Relaxed point defects in Ba4Sn3O10 (I4/mmm)

Each is one defect in a periodic cell, named by the atoms that it adds and removes. Nearby atoms may have rearranged, and its site needn't be the most stable one. Unless it was free, the lattice is the bulk crystal's, which may come from another functional.

Sn in place of one O atom (Ba20O49Sn16, charge +6), loosely relaxed in r2SCAN:
85
Lattice="8.2862 4.1431 0 4.1431 -8.2862 0 2.0716 2.0716 -14.9147" pbc="T T T"
O 8.304 -2.085 -14.898
O 6.205 -0.005 -14.879
O 4.114 2.079 -14.896
O 10.351 4.149 -14.91
Ba 8.28 -4.146 -12.993
Ba 4.141 -0.009 -12.988
Ba 8.272 0.016 -12.993
Ba 12.427 0.066 -13.033
Ba 8.268 4.08 -13.038
O 6.054 -6.18 -12.853
O 6.282 -2.134 -12.873
O 10.489 -2.093 -12.863
O 6.142 2.131 -12.881
O 10.341 2.063 -12.915
Sn 6.288 -6.196 -10.88
Sn 10.269 -2.084 -10.885
Sn 6.218 -2.026 -10.879
O 4.117 -1.916 -10.924
O 6.211 0.003 -10.887
O 8.299 1.919 -10.921
Sn 6.2 2.033 -10.883
Sn 10.351 2.076 -10.928
O 6.062 -4.193 -10.756
O 10.507 -4.084 -10.766
O 10.546 -0.098 -10.802
O 10.167 4.243 -10.801
O 8.301 -2.13 -10.67
O 4.116 2.138 -10.674
Ba 4.144 -3.622 -8.991
Ba 8.279 3.629 -8.993
Ba 4.188 0.02 -8.885
Ba 8.231 -0.01 -8.883
O 10.353 2.074 -8.866
Ba 8.282 -4.138 -8.838
O 6.205 -1.997 -8.816
O 6.207 2.014 -8.819
O 5.724 -6.198 -8.736
O 10.816 -2.087 -8.733
Sn 12.415 -2.069 -7.525
O 4.118 -4.538 -6.443
O 8.29 4.542 -6.445
O 8.279 -4.148 -6.168
O 4.181 0.012 -6.204
O 8.232 -0.019 -6.204
Ba 6.223 -2.039 -6.059
Ba 6.185 2.035 -6.06
Ba 10.351 2.068 -6.08
Ba 6.573 -6.23 -5.875
Ba 9.982 -2.065 -5.868
O 4.131 -2.169 -4.343
O 8.279 2.165 -4.35
O 4.124 -6.214 -4.152
O 6.182 -4.173 -4.195
O 10.371 -4.122 -4.185
O 2.051 -0.019 -4.225
O 10.36 0.018 -4.21
Sn 4.136 -4.199 -4.084
Sn 8.275 -4.147 -4.078
O 8.21 -2.056 -4.063
Sn 4.16 -0.068 -4.128
O 6.204 -0.004 -4.115
Sn 8.247 0.065 -4.132
O 4.196 2.05 -4.063
Sn 8.278 4.197 -4.09
O 4.147 -4.108 -2.069
O 8.265 -4.142 -2.081
Ba 2.059 -2.073 -2.051
O 4.083 -0.111 -2.107
O 8.312 0.1 -2.115
Ba 6.195 2.077 -2.06
O 8.297 4.111 -2.083
Ba 6.214 -6.23 -2.018
Ba 6.215 -2.08 -2.048
Ba 10.344 -2.059 -2.026
O 10.345 -4.135 -0.059
Sn 4.119 -0.012 -0.051
Sn 8.277 0.011 -0.069
O 4.13 2.061 -0.056
O 4.145 -6.217 -0.037
O 2.072 -4.14 -0.01
Sn 4.153 -4.142 -0.032
Sn 8.291 -4.143 -0.048
Sn 12.405 -4.146 -0.047
O 8.276 -2.062 -0.048
O 6.195 -0.005 -0.04

Sn in place of one O atom (Ba20O49Sn16, charge -2), loosely relaxed in r2SCAN:
85
Lattice="8.2862 4.1431 0 4.1431 -8.2862 0 2.0716 2.0716 -14.9147" pbc="T T T"
O 10.12 -4.104 -14.909
O 10.593 -0.047 -14.906
Sn 6.015 -4.101 -14.484
Ba 4.143 -0.009 -12.859
O 10.328 -2.072 -12.77
O 6.293 -1.664 -12.754
Ba 8.282 0.063 -12.8
O 2.031 1.7 -12.771
O 6.232 2.072 -12.786
O 10.3 2.074 -12.768
Ba 8.272 4.099 -12.812
Ba 8.469 -4.145 -12.674
Ba 12.091 0.009 -12.564
Sn 6.186 -6.223 -10.782
O 6.177 -4.137 -10.837
O 4.103 -2.068 -10.75
Sn 6.194 -2.053 -10.774
O 4.128 2.086 -10.763
O 10.374 -4.145 -10.716
O 8.271 -2.095 -10.697
Sn 10.322 -2.084 -10.678
O 12.385 -2.054 -10.708
Sn 6.198 2.065 -10.704
O 8.258 2.077 -10.705
Sn 10.313 2.098 -10.681
O 6.188 0.028 -10.608
O 10.249 0.001 -10.642
O 10.314 4.131 -10.619
Ba 8.234 -4.159 -8.841
Ba 4.151 -4.131 -8.831
Ba 4.116 0.012 -8.845
Ba 8.246 -0.01 -8.819
Ba 8.259 4.159 -8.823
O 6.199 -6.155 -8.702
O 6.169 -2.122 -8.7
O 10.338 -2.094 -8.63
O 6.177 2.123 -8.646
O 10.346 2.053 -8.63
O 4.145 -4.177 -6.255
O 8.281 -4.146 -6.259
O 4.134 0.045 -6.266
O 8.298 -0.047 -6.259
O 8.302 4.175 -6.248
Ba 6.207 -6.219 -6.091
Ba 6.22 -2.069 -6.108
Ba 10.359 -2.076 -6.073
Ba 6.199 2.077 -6.091
Ba 10.358 2.071 -6.083
O 4.157 -2.044 -4.266
O 8.286 2.041 -4.26
Sn 4.159 -4.127 -4.208
O 6.223 -4.15 -4.212
Sn 8.282 -4.149 -4.2
O 10.35 -4.146 -4.206
O 8.266 -2.082 -4.192
O 2.073 0.007 -4.174
Sn 4.138 0.01 -4.211
O 6.214 -0.002 -4.21
Sn 8.289 -0.008 -4.212
O 10.365 -0.007 -4.173
O 4.148 2.078 -4.186
Sn 8.283 4.124 -4.207
O 4.147 -6.215 -4.107
O 4.198 -3.922 -2.209
Ba 10.302 -2.074 -2.197
Ba 6.257 -2.005 -2.154
O 8.282 -0.05 -2.153
O 4.153 0.044 -2.152
O 8.269 3.921 -2.213
Ba 6.233 -6.223 -2.131
O 8.292 -4.142 -2.143
Ba 2.086 -2.082 -2.131
Ba 6.192 2.009 -2.144
Sn 4.296 -3.826 -0.092
O 4.011 -1.911 -0.083
O 8.468 1.894 -0.078
Sn 8.23 3.819 -0.099
O 10.281 -4.607 -0.049
Sn 8.312 -4.149 -0.021
O 6.336 -3.727 -0.048
Sn 8.328 -0.1 -0.014
O 10.39 -0.105 -0.001
O 6.218 0.001 -0.025
O 2.057 0.062 -0.004
Sn 4.115 0.089 -0.017

Sn in place of one O atom (Ba20O49Sn16, charge +3, atomic moments summing to 0.7 μB), loosely relaxed in r2SCAN:
85
Lattice="8.2862 4.1431 0 4.1431 -8.2862 0 2.0716 2.0716 -14.9147" pbc="T T T"
O 6.228 -0.003 -14.89
O 10.375 4.15 -14.901
O 6.211 -6.176 -12.88
Ba 8.323 -4.145 -12.908
O 6.314 -2.118 -12.878
O 10.413 -2.081 -12.86
Ba 4.164 -0.001 -12.93
Ba 8.324 -0.005 -12.931
Ba 12.469 0.016 -12.943
O 6.196 2.111 -12.887
O 10.378 2.053 -12.912
Ba 8.297 4.136 -12.948
Sn 6.229 -6.209 -10.863
O 4.19 -1.975 -10.917
O 6.268 -0.009 -10.869
Sn 6.218 2.036 -10.861
O 8.308 1.975 -10.921
Sn 10.388 2.068 -10.903
O 10.403 -4.141 -10.759
Sn 10.446 -2.067 -10.807
Sn 6.311 -2.04 -10.848
O 10.434 -0.007 -10.792
O 10.351 4.131 -10.819
O 6.28 -4.107 -10.742
O 8.403 -2.073 -10.684
O 12.461 -2.058 -10.672
O 4.169 2.075 -10.75
Ba 4.171 -3.708 -9.051
Ba 8.298 3.712 -9.044
Ba 8.376 -4.113 -8.872
Ba 4.236 0.007 -8.912
Ba 8.32 -0.022 -8.867
O 6.228 -1.982 -8.761
O 6.265 2.004 -8.772
O 10.389 2.079 -8.803
O 10.524 -2.089 -8.532
Sn 12.414 -2.074 -7.545
O 4.014 -4.448 -6.3
O 8.178 4.446 -6.296
O 4.185 0.032 -6.194
O 8.231 -0.016 -6.173
O 8.273 -4.161 -6.14
Ba 6.225 -2.057 -6.059
Ba 6.201 2.069 -6.062
Ba 10.357 2.051 -6.08
Ba 6.548 -6.228 -5.814
Ba 10.01 -2.065 -5.839
O 4.14 -2.141 -4.298
O 8.277 2.142 -4.285
O 6.191 -4.17 -4.156
O 2.067 -0.023 -4.191
O 4.155 -6.215 -4.061
Sn 4.124 -4.192 -4.122
Sn 8.276 -4.149 -4.052
O 10.35 -4.122 -4.104
Sn 4.167 -0.056 -4.115
O 6.208 0 -4.109
O 10.338 0.024 -4.132
Sn 8.25 0.056 -4.106
Sn 8.272 4.19 -4.123
O 8.191 -2.06 -4.032
O 4.211 2.052 -4.017
O 4.151 -4.094 -2.078
O 4.12 -0.102 -2.088
O 8.3 0.09 -2.084
O 8.303 4.101 -2.084
Ba 6.223 -6.228 -1.997
O 8.278 -4.141 -2.046
Ba 2.075 -2.07 -2.037
Ba 6.22 -2.085 -2.024
Ba 10.361 -2.06 -2.002
Ba 6.215 2.085 -2.027
O 4.155 -6.214 -0.048
O 6.238 -4.158 -0.017
O 2.092 -4.145 -0.01
Sn 4.166 -4.138 -0.02
Sn 8.302 -4.145 -0.003
O 10.373 -4.135 -0.023
O 8.304 -2.066 -0.038
Sn 0.016 0 -0.03
O 2.083 0.012 -0.02
Sn 4.157 -0.01 -0.024
O 6.226 -0.002 -0.028
Sn 8.3 0.007 -0.034
O 4.169 2.063 -0.043

Sn in place of one O atom (Ba20O49Sn16, charge +1, atomic moments summing to 0.6 μB), loosely relaxed in r2SCAN:
85
Lattice="8.2862 4.1431 0 4.1431 -8.2862 0 2.0716 2.0716 -14.9147" pbc="T T T"
O 10.375 -4.13 -14.911
O 8.331 -2.069 -14.874
O 10.378 -0.004 -14.893
O 4.158 2.077 -14.886
Ba 4.182 -0.047 -12.956
O 6.085 -6.214 -12.948
Ba 8.352 -4.087 -12.92
O 6.212 -2.037 -12.89
Ba 8.318 -0.015 -12.898
Ba 12.436 0.038 -12.9
O 6.293 2.063 -12.907
O 10.358 2.052 -12.896
Ba 8.293 4.117 -12.919
O 10.521 -2.076 -12.801
Sn 6.355 -6.207 -11.013
O 4.221 2.062 -11.011
O 6.237 -4.113 -10.916
O 8.311 -2.074 -10.864
Sn 6.222 2.03 -10.871
Sn 10.325 2.104 -10.851
O 10.322 4.136 -10.924
O 10.393 -4.158 -10.804
Sn 6.227 -2.076 -10.834
O 4.126 -2.013 -10.839
O 6.221 -0.024 -10.849
O 10.38 0.018 -10.794
O 8.267 1.994 -10.837
Sn 10.393 -2.066 -10.728
O 12.493 -2.042 -10.409
Ba 8.309 -4.066 -8.88
Ba 8.256 -0.072 -8.871
Ba 4.204 -0.017 -8.899
Ba 3.884 -3.72 -8.767
O 6.194 -2.062 -8.762
O 6.072 1.981 -8.778
O 10.25 2.156 -8.761
Ba 8.014 3.714 -8.756
O 10.197 -2.083 -8.694
Sn 5.493 -6.228 -8.548
O 8.299 -4.191 -6.182
O 4.147 0.004 -6.179
O 8.304 0.042 -6.213
O 4.126 -4.033 -6.144
Ba 10.447 -2.057 -6.078
O 8.243 4.044 -6.141
Ba 6.246 -2.099 -6.049
Ba 6.181 2.033 -6.004
Ba 10.336 2.12 -6.002
Ba 6.289 -6.209 -5.673
O 8.323 -2.065 -4.156
O 4.161 -6.208 -4.092
Sn 4.146 -4.116 -4.108
O 6.24 -4.114 -4.06
Sn 8.33 -4.117 -4.113
O 10.373 -4.132 -4.076
O 4.164 -2.062 -4.056
O 2.089 -0.023 -4.061
Sn 4.179 -0.024 -4.107
O 6.239 -0.026 -4.116
Sn 8.309 -0.005 -4.147
O 10.371 0.015 -4.09
O 8.286 2.056 -4.057
Sn 8.281 4.125 -4.112
O 4.213 2.068 -4.03
O 4.174 -4.158 -2.055
O 8.289 -4.11 -2.055
Ba 10.375 -2.058 -2.057
O 4.154 0.013 -2.054
O 8.303 -0.042 -2.075
O 8.327 4.163 -2.078
Ba 6.248 -6.201 -2.002
Ba 2.085 -2.079 -2.048
Ba 6.248 -2.075 -2.043
Ba 6.231 2.062 -2.046
O 10.384 -4.141 -0.065
Sn 0.018 0.005 -0.059
O 4.18 -6.211 0
O 2.088 -4.159 -0.013
Sn 4.169 -4.144 -0.017
Sn 8.335 -4.13 0.001
O 4.166 -2.076 -0.034
Sn 4.166 -0.006 -0.022
O 6.236 0.013 -0.03
Sn 8.298 -0.003 -0.033
O 8.316 2.072 -0.029

Sn in place of one O atom (Ba20O49Sn16, charge +5, atomic moments summing to 0.7 μB), loosely relaxed in r2SCAN:
85
Lattice="8.2862 4.1431 0 4.1431 -8.2862 0 2.0716 2.0716 -14.9147" pbc="T T T"
O 6.205 -0.006 -14.886
Ba 8.28 -4.146 -12.96
Ba 4.127 0.002 -12.966
Ba 8.286 0.003 -12.969
Ba 12.431 0.07 -13.027
Ba 8.264 4.075 -13.032
O 6.104 -6.181 -12.888
O 6.29 -2.124 -12.876
O 10.448 -2.091 -12.893
O 6.132 2.118 -12.883
O 10.341 2.065 -12.922
Sn 6.179 -6.201 -10.883
Sn 10.379 -2.08 -10.883
Sn 6.249 -2.028 -10.87
O 4.132 -1.937 -10.921
O 6.21 0.001 -10.886
O 8.281 1.94 -10.92
Sn 6.167 2.03 -10.874
Sn 10.349 2.076 -10.921
O 6.131 -4.15 -10.762
O 10.429 -4.131 -10.771
O 10.497 -0.045 -10.809
O 10.206 4.193 -10.812
O 8.365 -2.096 -10.679
O 4.052 2.1 -10.682
Ba 4.152 -3.652 -9.016
Ba 8.263 3.655 -9.021
Ba 8.28 -4.142 -8.876
Ba 4.161 0.02 -8.9
Ba 8.255 -0.011 -8.9
O 6.217 -1.998 -8.804
O 6.193 2.006 -8.807
O 10.351 2.076 -8.841
O 5.762 -6.198 -8.634
O 10.79 -2.085 -8.632
Sn 12.421 -2.068 -7.475
O 4.117 -4.512 -6.42
O 8.289 4.516 -6.422
O 8.279 -4.147 -6.167
O 4.187 0.014 -6.202
O 8.228 -0.018 -6.206
Ba 6.221 -2.04 -6.074
Ba 6.192 2.037 -6.073
Ba 10.351 2.069 -6.091
Ba 6.59 -6.228 -5.879
Ba 9.962 -2.063 -5.869
O 4.133 -2.166 -4.345
O 8.278 2.163 -4.348
O 4.13 -6.214 -4.16
O 6.185 -4.173 -4.19
O 10.369 -4.118 -4.184
O 2.056 -0.02 -4.222
O 10.356 0.019 -4.21
Sn 4.135 -4.197 -4.098
Sn 8.276 -4.145 -4.079
O 8.199 -2.055 -4.061
Sn 4.164 -0.069 -4.128
O 6.205 -0.004 -4.12
Sn 8.246 0.065 -4.135
O 4.209 2.051 -4.059
Sn 8.278 4.197 -4.105
O 4.139 -4.109 -2.079
O 8.269 -4.143 -2.083
Ba 2.062 -2.072 -2.051
O 4.092 -0.113 -2.109
O 8.309 0.1 -2.118
Ba 6.198 2.078 -2.061
O 8.294 4.117 -2.093
Ba 6.214 -6.229 -2.016
Ba 6.212 -2.082 -2.047
Ba 10.345 -2.056 -2.03
O 10.346 -4.135 -0.063
Sn 12.41 -4.143 -0.052
O 8.28 -2.059 -0.059
Sn 8.276 0.011 -0.068
O 4.135 2.056 -0.062
O 4.14 -6.21 -0.047
O 6.228 -4.156 -0.01
O 2.073 -4.139 -0.014
Sn 4.154 -4.138 -0.033
Sn 8.287 -4.144 -0.049
O 2.047 0.008 -0.009
Sn 4.118 -0.016 -0.047
O 6.194 -0.006 -0.041
O 8.275 2.076 -0.009

Sn in place of one Ba atom (Ba19O50Sn16, charge +2), loosely relaxed in r2SCAN:
85
Lattice="8.2862 4.1431 0 4.1431 -8.2862 0 2.0716 2.0716 -14.9147" pbc="T T T"
O 6.213 -4.145 -14.885
O 10.34 -4.14 -14.894
Sn 10.367 -2.073 -14.905
O 12.436 -2.084 -14.912
O 10.368 0.002 -14.891
O 8.279 2.085 -14.851
O 6.258 -6.27 -12.947
Ba 8.306 -4.113 -12.884
O 6.215 -2.092 -12.856
Ba 4.173 -0.027 -12.896
Ba 8.285 -0.003 -12.856
Ba 12.406 0.029 -12.88
O 10.383 2.157 -12.855
Ba 8.259 4.121 -12.88
O 10.391 -2.075 -12.838
O 6.125 2.063 -12.847
Sn 6.216 -6.215 -10.962
O 10.359 -4.143 -10.817
O 4.15 -2.067 -10.818
Sn 6.211 -2.058 -10.78
O 8.276 -2.089 -10.813
Sn 10.36 -2.076 -10.769
O 6.2 0.017 -10.817
O 10.367 -0.008 -10.828
Sn 6.22 2.081 -10.768
O 8.298 2.086 -10.835
Sn 10.368 2.072 -10.779
O 6.223 -4.198 -10.713
O 12.491 -2.074 -10.717
O 4.082 2.085 -10.667
O 10.383 4.207 -10.685
Ba 8.3 0.01 -8.872
Ba 4.18 -4.164 -8.809
Ba 8.273 -4.155 -8.844
Ba 4.118 0.015 -8.83
Ba 8.341 4.173 -8.79
O 6.206 -2.052 -8.726
O 10.332 -2.092 -8.719
O 6.218 2.076 -8.719
O 10.374 2.072 -8.736
O 6.125 -6.206 -7.835
O 7.889 -4.515 -6.156
O 4.083 -3.966 -6.216
O 8.327 0.052 -6.222
O 8.219 3.924 -6.203
Ba 6.22 -2.099 -6.089
Ba 10.523 -2.017 -6.127
O 3.728 0.38 -6.135
Ba 6.257 2.061 -6.095
Ba 10.339 2.057 -6.092
Sn 6.616 -6.207 -5.904
O 4.784 -6.221 -4.651
O 10.333 -4.114 -4.252
O 8.322 -2.088 -4.306
O 6.152 0.041 -4.267
Sn 4.215 -4.118 -4.199
O 4.161 -2.036 -4.157
Sn 8.291 -0.025 -4.179
Sn 8.348 4.099 -4.202
Sn 8.268 -4.114 -4.106
O 10.42 -0.135 -4.112
Sn 4.099 -0.01 -4.084
O 3.829 2.086 -4.14
O 6.233 -3.951 -4.012
O 2.074 -0.181 -3.957
O 8.279 2.024 -4.015
O 12.325 -3.94 -2.171
O 4.133 -4.262 -2.124
O 8.349 -4.14 -2.064
Ba 2.087 -2.141 -2.065
O 8.222 -0.106 -2.105
O 4.257 0.05 -2.051
Ba 6.231 2.069 -2.052
Ba 6.206 -6.209 -2.026
Ba 6.2 -2.054 -2.026
Ba 10.312 -2.056 -2.025
O 8.276 2.078 -0.153
Sn 12.426 -4.134 -0.086
O 2.062 -0.022 -0.11
Sn 4.148 -4.161 -0.02
O 6.222 -4.135 -0.017
O 4.145 -2.089 -0.044
Sn 4.133 -0.001 0.001
Sn 8.271 0.004 -0.014
O 10.351 -0.008 -0.019
